Relaxed structures: Hf3ZrCN3

In Hf3ZrCN3, every Zr atom was replaced by Ti, Nb or Ta. Each began in the structure of Hf3ZrCN3, and the atoms and the lattice relaxed within its symmetry.

Hf3ZrCN3 (Pm-3m), relaxed in r2SCAN+SOC (our DFT code):
{"group": "Pm-3m", "cell": {"a": 4.567}, "sites": [["C", "1b", 0.5, 0.5, 0.5], ["Hf", "3c", 0, 0.5, 0.5], ["N", "3d", 0, 0, 0.5], ["Zr", "1a", 0, 0, 0]]}

Hf3ZrCN3 (Pm-3m), relaxed in OFR2 (VASP):
{"group": "Pm-3m", "cell": {"a": 4.547}, "sites": [["C", "1b", 0.5, 0.5, 0.5], ["Hf", "3c", 0, 0.5, 0.5], ["N", "3d", 0, 0, 0.5], ["Zr", "1a", 0, 0, 0]]}

Hf3ZrCN3 (Pm-3m), relaxed in HSE06 (our DFT code):
{"group": "Pm-3m", "cell": {"a": 4.561}, "sites": [["C", "1b", 0.5, 0.5, 0.5], ["Hf", "3c", 0, 0.5, 0.5], ["N", "3d", 0, 0, 0.5], ["Zr", "1a", 0, 0, 0]]}

Hf3TiCN3 (Pm-3m), relaxed in r2SCAN+SOC (our DFT code):
{"group": "Pm-3m", "cell": {"a": 4.499}, "sites": [["C", "1b", 0.5, 0.5, 0.5], ["Hf", "3c", 0, 0.5, 0.5], ["N", "3d", 0, 0, 0.5], ["Ti", "1a", 0, 0, 0]]}

Hf3TiCN3 (Pm-3m), relaxed in OFR2 (VASP):
{"group": "Pm-3m", "cell": {"a": 4.48}, "sites": [["C", "1b", 0.5, 0.5, 0.5], ["Hf", "3c", 0, 0.5, 0.5], ["N", "3d", 0, 0, 0.5], ["Ti", "1a", 0, 0, 0]]}

Hf3TiCN3 (Pm-3m), relaxed in HSE06 (our DFT code):
{"group": "Pm-3m", "cell": {"a": 4.493}, "sites": [["C", "1b", 0.5, 0.5, 0.5], ["Hf", "3c", 0, 0.5, 0.5], ["N", "3d", 0, 0, 0.5], ["Ti", "1a", 0, 0, 0]]}

Hf3NbCN3 (Pm-3m), relaxed in PBEsol (our DFT code):
{"group": "Pm-3m", "cell": {"a": 4.499}, "sites": [["C", "1b", 0.5, 0.5, 0.5], ["Hf", "3c", 0, 0.5, 0.5], ["N", "3d", 0, 0, 0.5], ["Nb", "1a", 0, 0, 0]]}

Hf3NbCN3 (Pm-3m), relaxed in r2SCAN+SOC (our DFT code):
{"group": "Pm-3m", "cell": {"a": 4.525}, "sites": [["C", "1b", 0.5, 0.5, 0.5], ["Hf", "3c", 0, 0.5, 0.5], ["N", "3d", 0, 0, 0.5], ["Nb", "1a", 0, 0, 0]]}

Hf3NbCN3 (Pm-3m), relaxed in OFR2 (VASP):
{"group": "Pm-3m", "cell": {"a": 4.505}, "sites": [["C", "1b", 0.5, 0.5, 0.5], ["Hf", "3c", 0, 0.5, 0.5], ["N", "3d", 0, 0, 0.5], ["Nb", "1a", 0, 0, 0]]}

Hf3NbCN3 (Pm-3m), relaxed in HSE06 (our DFT code):
{"group": "Pm-3m", "cell": {"a": 4.517}, "sites": [["C", "1b", 0.5, 0.5, 0.5], ["Hf", "3c", 0, 0.5, 0.5], ["N", "3d", 0, 0, 0.5], ["Nb", "1a", 0, 0, 0]]}

Hf3TaCN3 (Pm-3m), relaxed in r2SCAN+SOC (our DFT code):
{"group": "Pm-3m", "cell": {"a": 4.517}, "sites": [["C", "1b", 0.5, 0.5, 0.5], ["Hf", "3c", 0, 0.5, 0.5], ["N", "3d", 0, 0, 0.5], ["Ta", "1a", 0, 0, 0]]}

Hf3TaCN3 (Pm-3m), relaxed in OFR2 (VASP):
{"group": "Pm-3m", "cell": {"a": 4.5}, "sites": [["C", "1b", 0.5, 0.5, 0.5], ["Hf", "3c", 0, 0.5, 0.5], ["N", "3d", 0, 0, 0.5], ["Ta", "1a", 0, 0, 0]]}

Hf3TaCN3 (Pm-3m), relaxed in HSE06 (our DFT code):
{"group": "Pm-3m", "cell": {"a": 4.512}, "sites": [["C", "1b", 0.5, 0.5, 0.5], ["Hf", "3c", 0, 0.5, 0.5], ["N", "3d", 0, 0, 0.5], ["Ta", "1a", 0, 0, 0]]}

Hf3TiCN3 (Pm-3m), held on the lattice of Hf3ZrCN3, relaxed in r2SCAN (our DFT code):
{"group": "Pm-3m", "cell": {"a": 4.569}, "sites": [["C", "1b", 0.5, 0.5, 0.5], ["Hf", "3c", 0, 0.5, 0.5], ["N", "3d", 0, 0, 0.5], ["Ti", "1a", 0, 0, 0]]}

Hf3TiCN3 (Pm-3m), held on the lattice of Hf3ZrCN3, relaxed in PBEsol (our DFT code):
{"group": "Pm-3m", "cell": {"a": 4.541}, "sites": [["C", "1b", 0.5, 0.5, 0.5], ["Hf", "3c", 0, 0.5, 0.5], ["N", "3d", 0, 0, 0.5], ["Ti", "1a", 0, 0, 0]]}

Hf3TiCN3 (Pm-3m), held on the lattice of Hf3ZrCN3, relaxed in r2SCAN+SOC (our DFT code):
{"group": "Pm-3m", "cell": {"a": 4.567}, "sites": [["C", "1b", 0.5, 0.5, 0.5], ["Hf", "3c", 0, 0.5, 0.5], ["N", "3d", 0, 0, 0.5], ["Ti", "1a", 0, 0, 0]]}

Hf3TiCN3 (Pm-3m), held on the lattice of Hf3ZrCN3, relaxed in OFR2 (VASP):
{"group": "Pm-3m", "cell": {"a": 4.547}, "sites": [["C", "1b", 0.5, 0.5, 0.5], ["Hf", "3c", 0, 0.5, 0.5], ["N", "3d", 0, 0, 0.5], ["Ti", "1a", 0, 0, 0]]}

Hf3TiCN3 (Pm-3m), held on the lattice of Hf3ZrCN3, relaxed in HSE06 (our DFT code):
{"group": "Pm-3m", "cell": {"a": 4.561}, "sites": [["C", "1b", 0.5, 0.5, 0.5], ["Hf", "3c", 0, 0.5, 0.5], ["N", "3d", 0, 0, 0.5], ["Ti", "1a", 0, 0, 0]]}
